Relaxed crystal structures

MnFeAs (Cmc21), relaxed in r2SCAN:
{"group": "Cmc2_1", "cell": {"a": 3.752, "b": 7.474, "c": 6.31}, "sites": [["Mn", "4a", 0, 0.0283, 0], ["Fe", "4a", 0, 0.35, 0.2005], ["As", "4a", 0, 0.3424, 0.8053]]}

MnFeSn (Cmcm), relaxed in r2SCAN:
{"group": "Cmcm", "cell": {"a": 4.248, "b": 8.138, "c": 5.546}, "sites": [["Mn", "4a", 0, 0, 0], ["Fe", "4c", 0, 0.3713, 0.25], ["Sn", "4c", 0, 0.6865, 0.25]]}

MnFe2Sb3 (P63/mcm), relaxed in r2SCAN:
{"group": "P6_3/mcm", "cell": {"a": 7.122, "c": 5.307}, "sites": [["Mn", "2b", 0, 0, 0], ["Fe", "4d", "1/3", "2/3", 0], ["Sb", "6g", 0.3394, 0, 0.25]]}

MnFe2IrB2 (I41md), relaxed in r2SCAN:
{"group": "I4_1md", "cell": {"a": 2.968, "c": 27.501}, "sites": [["Ir", "4a", 0, 0, 0], ["Fe", "4a", 0, 0, 0.5596], ["B", "4a", 0, 0, 0.0814], ["B", "4a", 0, 0, 0.3678], ["Mn", "4a", 0, 0, 0.8914], ["Fe", "4a", 0, 0, 0.4473]]}

MnFe3AlB4 (P42mc), relaxed in r2SCAN:
{"group": "P4_2mc", "cell": {"a": 2.904, "c": 18.612}, "sites": [["Al", "2c", 0, 0.5, 0], ["Mn", "2c", 0, 0.5, 0.5882], ["B", "2c", 0, 0.5, 0.1205], ["B", "2b", 0.5, 0.5, 0.1735], ["Fe", "2a", 0, 0, 0.2087], ["Fe", "2b", 0.5, 0.5, 0.2919], ["B", "2a", 0, 0, 0.3268], ["B", "2c", 0, 0.5, 0.8795], ["Fe", "2c", 0, 0.5, 0.4121]]}

MnFe3PtB4 (P42mc), relaxed in r2SCAN:
{"group": "P4_2mc", "cell": {"a": 2.976, "c": 18.575}, "sites": [["Pt", "2c", 0, 0.5, 0], ["Mn", "2c", 0, 0.5, 0.5883], ["B", "2c", 0, 0.5, 0.1233], ["B", "2b", 0.5, 0.5, 0.1758], ["Fe", "2a", 0, 0, 0.2084], ["Fe", "2b", 0.5, 0.5, 0.2923], ["B", "2a", 0, 0, 0.3253], ["B", "2c", 0, 0.5, 0.8788], ["Fe", "2c", 0, 0.5, 0.4082]]}

MnFe3PdB4 (P42mc), relaxed in r2SCAN:
{"group": "P4_2mc", "cell": {"a": 2.958, "c": 18.689}, "sites": [["Pd", "2c", 0, 0.5, 0], ["Mn", "2c", 0, 0.5, 0.5889], ["B", "2c", 0, 0.5, 0.1237], ["B", "2b", 0.5, 0.5, 0.1764], ["Fe", "2a", 0, 0, 0.2091], ["Fe", "2b", 0.5, 0.5, 0.2922], ["B", "2a", 0, 0, 0.3256], ["B", "2c", 0, 0.5, 0.8793], ["Fe", "2c", 0, 0.5, 0.4074]]}

MnFe3SiB4 (P42mc), relaxed in r2SCAN:
{"group": "P4_2mc", "cell": {"a": 2.912, "c": 17.926}, "sites": [["Si", "2c", 0, 0.5, 0], ["Mn", "2c", 0, 0.5, 0.5792], ["B", "2c", 0, 0.5, 0.1166], ["B", "2b", 0.5, 0.5, 0.1702], ["Fe", "2a", 0, 0, 0.2059], ["Fe", "2b", 0.5, 0.5, 0.2936], ["B", "2a", 0, 0, 0.3286], ["B", "2c", 0, 0.5, 0.8827], ["Fe", "2c", 0, 0.5, 0.4197]]}

MnFe2PtB2 (I41md), relaxed in r2SCAN:
{"group": "I4_1md", "cell": {"a": 3.036, "c": 27.12}, "sites": [["Pt", "4a", 0, 0, 0], ["Mn", "4a", 0, 0, 0.5594], ["B", "4a", 0, 0, 0.084], ["B", "4a", 0, 0, 0.368], ["Fe", "4a", 0, 0, 0.8931], ["Fe", "4a", 0, 0, 0.4471]]}
